Relaxed structures from a DFT study of the etch step HCl(g) → Cl (on 1 Ga) + H (on 1 As) (HCl splitting its H-Cl bond, starting over Ga and As) on bare In0.5Ga0.5As(110)

They can include metastable forms, forms that only their symmetry keeps from distorting, and reference structures, such as a clean host or a free molecule. Many lattices were held, and may come from another functional. Learned potentials proposed many of the starting structures, and made any amorphous part.

A slab (30 As, 1 Cl, 15 Ga, 1 H and 15 In atoms), relaxed in r2SCAN+rVV10 with the first 24 atoms held:
62
Lattice="10.1604 0 0 -0.0606 14.3474 0 0 0 25" pbc="T T F"
As 9.29 2.441 6
As 2.495 7.223 6.001
As 5.863 12.005 6.002
As 2.868 0.101 6.187
As 6.235 4.884 6.186
As 9.6 9.665 6.185
In 0.324 0.246 6.726
In 3.692 5.027 6.726
In 7.057 9.808 6.729
Ga 7.025 2.679 6.833
Ga 0.23 7.46 6.834
Ga 3.598 12.243 6.835
As 5.894 1.146 8.337
In 0.028 3.471 8.277
As 9.26 5.927 8.338
In 3.393 8.253 8.278
As 2.467 10.711 8.339
In 6.761 13.036 8.279
Ga 3.418 1.101 8.382
Ga 6.785 5.884 8.382
Ga -0.008 10.668 8.379
As 2.648 3.445 8.492
As 6.013 8.226 8.495
As 9.381 13.01 8.493
As 5.919 4.764 10.435
As 9.3 9.552 10.441
As 2.492 14.323 10.425
In 6.852 2.314 10.478
As 9.475 2.273 10.543
Ga 3.431 4.682 10.496
In 0.049 7.085 10.495
As 2.675 7.052 10.535
Ga 6.814 9.478 10.484
As 6.06 11.843 10.543
In 3.433 11.872 10.483
Ga 0.008 14.256 10.49
As 2.514 3.523 12.503
As 5.904 8.296 12.461
As 9.297 13.095 12.507
As 6.077 1.019 12.602
In 3.458 1.076 12.647
Ga 0.039 3.437 12.63
As 9.423 5.787 12.637
Ga 3.442 8.233 12.591
As 2.65 10.579 12.627
Ga 6.82 13.027 12.607
In 6.794 5.836 12.695
In 0.021 10.627 12.705
Ga 0.331 7.372 14.129
Ga 3.754 12.124 14.125
In 7.049 9.789 14.233
In 0.294 0.291 14.29
Ga 7.013 2.518 14.285
In 3.666 5.046 14.265
As 9.42 2.603 14.835
As 2.671 7.394 14.786
As 6.079 12.136 14.796
As 2.745 14.187 14.92
As 6.134 4.688 14.971
As 9.513 9.422 14.976
H 4.642 0.79 15.836
Cl 5.794 1.237 16.389

A slab (30 As, 1 Cl, 15 Ga, 1 H and 15 In atoms), relaxed in r2SCAN+rVV10 with the first 24 atoms held:
62
Lattice="10.1604 0 0 -0.0606 14.3474 0 0 0 25" pbc="T T F"
As 9.29 2.441 6
As 2.495 7.223 6.001
As 5.863 12.005 6.002
As 2.868 0.101 6.187
As 6.235 4.884 6.186
As 9.6 9.665 6.185
In 0.324 0.246 6.726
In 3.692 5.027 6.726
In 7.057 9.808 6.729
Ga 7.025 2.679 6.833
Ga 0.23 7.46 6.834
Ga 3.598 12.243 6.835
As 5.894 1.146 8.337
In 0.028 3.471 8.277
As 9.26 5.927 8.338
In 3.393 8.253 8.278
As 2.467 10.711 8.339
In 6.761 13.036 8.279
Ga 3.418 1.101 8.382
Ga 6.785 5.884 8.382
Ga -0.008 10.668 8.379
As 2.648 3.445 8.492
As 6.013 8.226 8.495
As 9.381 13.01 8.493
As 5.931 4.769 10.443
As 9.299 9.549 10.439
As 2.5 14.334 10.442
In 6.85 2.311 10.481
As 9.475 2.271 10.536
Ga 3.447 4.685 10.489
In 0.051 7.086 10.492
As 2.678 7.05 10.536
Ga 6.814 9.47 10.488
As 6.047 11.832 10.536
In 3.422 11.876 10.484
Ga 0.015 14.254 10.488
As 2.537 3.518 12.481
As 5.914 8.3 12.483
As 9.276 13.082 12.483
As 6.075 1.009 12.611
Ga 0.072 3.443 12.602
As 9.441 5.79 12.639
Ga 3.448 8.232 12.591
As 2.652 10.576 12.63
Ga 6.81 13.017 12.588
In 3.453 1.062 12.7
In 6.814 5.84 12.708
In 0.025 10.627 12.697
Ga 0.339 7.377 14.138
Ga 3.708 12.161 14.132
Ga 7.105 2.531 14.204
In 0.31 0.25 14.256
In 3.665 5.033 14.255
In 7.05 9.817 14.25
As 9.477 2.594 14.786
As 2.684 7.387 14.79
As 6.051 12.162 14.784
As 6.137 4.639 14.971
As 9.52 9.431 14.978
As 2.721 14.208 14.975
Cl 6.323 1.131 16.586
H 6.357 2.28 17.165

A slab (30 As, 1 Cl, 15 Ga, 1 H and 15 In atoms), relaxed in r2SCAN+rVV10 with the first 24 atoms held:
62
Lattice="10.1604 0 0 -0.0606 14.3474 0 0 0 25" pbc="T T F"
As 9.29 2.441 6
As 2.495 7.223 6.001
As 5.863 12.005 6.002
As 2.868 0.101 6.187
As 6.235 4.884 6.186
As 9.6 9.665 6.185
In 0.324 0.246 6.726
In 3.692 5.027 6.726
In 7.057 9.808 6.729
Ga 7.025 2.679 6.833
Ga 0.23 7.46 6.834
Ga 3.598 12.243 6.835
As 5.894 1.146 8.337
In 0.028 3.471 8.277
As 9.26 5.927 8.338
In 3.393 8.253 8.278
As 2.467 10.711 8.339
In 6.761 13.036 8.279
Ga 3.418 1.101 8.382
Ga 6.785 5.884 8.382
Ga -0.008 10.668 8.379
As 2.648 3.445 8.492
As 6.013 8.226 8.495
As 9.381 13.01 8.493
As 5.931 4.759 10.431
As 9.296 9.54 10.427
As 2.497 14.325 10.441
In 6.83 2.299 10.505
As 9.462 2.261 10.515
Ga 3.451 4.684 10.493
As 2.677 7.05 10.538
In 0.052 7.083 10.491
Ga 6.809 9.475 10.49
As 6.056 11.844 10.548
In 3.431 11.867 10.489
Ga 0.019 14.247 10.489
Ga 0.127 3.516 12.478
As 2.577 3.515 12.507
As 5.911 8.272 12.46
As 9.25 13.064 12.468
As 6.079 1.04 12.649
As 9.42 5.808 12.647
Ga 3.447 8.241 12.591
As 2.654 10.588 12.642
Ga 6.765 13.032 12.634
In 3.465 1.034 12.695
In 6.782 5.795 12.711
In 0.022 10.61 12.681
Ga 0.342 7.396 14.136
In 7.033 9.786 14.227
Ga 3.752 12.124 14.176
In 0.425 0.041 14.276
In 3.683 5.065 14.288
As 9.307 2.335 14.413
Ga 6.768 2.399 14.592
As 2.677 7.407 14.79
As 6.082 12.126 14.831
As 6.138 4.716 15.02
As 9.505 9.435 14.966
As 2.806 14.201 15.032
H 9.886 3.087 15.592
Cl 6.386 1.228 16.408

A slab (30 As, 1 Cl, 15 Ga, 1 H and 15 In atoms), relaxed in r2SCAN+rVV10 with the first 24 atoms held:
62
Lattice="10.1604 0 0 -0.0606 14.3474 0 0 0 25" pbc="T T F"
As 9.29 2.441 6
As 2.495 7.223 6.001
As 5.863 12.005 6.002
As 2.868 0.101 6.187
As 6.235 4.884 6.186
As 9.6 9.665 6.185
In 0.324 0.246 6.726
In 3.692 5.027 6.726
In 7.057 9.808 6.729
Ga 7.025 2.679 6.833
Ga 0.23 7.46 6.834
Ga 3.598 12.243 6.835
As 5.894 1.146 8.337
In 0.028 3.471 8.277
As 9.26 5.927 8.338
In 3.393 8.253 8.278
As 2.467 10.711 8.339
In 6.761 13.036 8.279
Ga 3.418 1.101 8.382
Ga 6.785 5.884 8.382
Ga -0.008 10.668 8.379
As 2.648 3.445 8.492
As 6.013 8.226 8.495
As 9.381 13.01 8.493
As 5.924 4.735 10.403
As 9.295 9.556 10.443
In 6.854 2.276 10.502
As 9.472 2.262 10.526
Ga 3.442 4.686 10.485
As 2.673 7.049 10.536
In 0.046 7.093 10.492
Ga 6.808 9.487 10.481
As 6.044 11.841 10.538
In 3.419 11.883 10.487
Ga 0.015 14.243 10.505
As 2.505 14.345 10.46
As 2.524 3.485 12.458
As 5.898 8.311 12.469
As 9.256 13.101 12.51
As 6.112 1.025 12.649
Ga 0.048 3.401 12.605
As 9.463 5.782 12.648
In 6.851 5.882 12.573
Ga 3.433 8.253 12.576
As 2.644 10.593 12.64
Ga 6.777 13.023 12.609
In 3.491 1.032 12.742
In 0.015 10.65 12.7
Ga 0.301 7.417 14.143
In 3.44 5.09 14.248
In 7.02 9.834 14.236
Ga 3.716 12.156 14.171
In 0.333 0.242 14.295
Ga 7.159 2.154 14.576
As 5.953 4.401 14.577
As 9.546 2.605 14.816
As 2.649 7.463 14.811
As 6.053 12.159 14.817
As 9.485 9.455 14.98
As 2.737 14.201 15.017
H 6.458 5.207 15.754
Cl 6.436 1.22 16.421

A slab (30 As, 1 Cl, 15 Ga, 1 H and 15 In atoms), relaxed in r2SCAN+rVV10 with the first 24 atoms held:
62
Lattice="10.1604 0 0 -0.0606 14.3474 0 0 0 25" pbc="T T F"
As 9.29 2.441 6
As 2.495 7.223 6.001
As 5.863 12.005 6.002
As 2.868 0.101 6.187
As 6.235 4.884 6.186
As 9.6 9.665 6.185
In 0.324 0.246 6.726
In 3.692 5.027 6.726
In 7.057 9.808 6.729
Ga 7.025 2.679 6.833
Ga 0.23 7.46 6.834
Ga 3.598 12.243 6.835
As 5.894 1.146 8.337
In 0.028 3.471 8.277
As 9.26 5.927 8.338
In 3.393 8.253 8.278
As 2.467 10.711 8.339
In 6.761 13.036 8.279
Ga 3.418 1.101 8.382
Ga 6.785 5.884 8.382
Ga -0.008 10.668 8.379
As 2.648 3.445 8.492
As 6.013 8.226 8.495
As 9.381 13.01 8.493
As 5.933 4.759 10.43
As 9.289 9.536 10.43
As 2.558 0.002 10.453
In 6.849 2.302 10.496
As 9.475 2.281 10.538
Ga 3.452 4.667 10.503
As 2.683 7.045 10.539
In 0.054 7.073 10.498
Ga 6.813 9.467 10.483
As 6.035 11.825 10.52
In 3.409 11.899 10.474
Ga 0.013 14.267 10.494
As 5.905 8.238 12.443
As 2.538 3.518 12.498
Ga 6.833 13.141 12.456
As 9.29 13.114 12.519
Ga 0.063 3.44 12.623
As 9.425 5.792 12.641
Ga 3.438 8.206 12.613
As 2.606 10.555 12.592
In 3.49 1.07 12.706
As 6.106 1.089 12.663
In 6.786 5.743 12.738
In -0.02 10.633 12.675
Ga 0.372 7.333 14.146
Ga 3.453 12.188 14.135
In 0.282 0.323 14.315
In 3.707 4.988 14.297
In 7.15 9.554 14.259
As 5.886 11.881 14.406
Ga 7.056 2.374 14.587
As 9.503 2.661 14.814
As 2.703 7.358 14.804
As 6.155 4.645 15.03
As 9.596 9.421 15.009
As 2.707 14.259 15.024
H 6.311 12.738 15.574
Cl 6.494 1.054 16.294
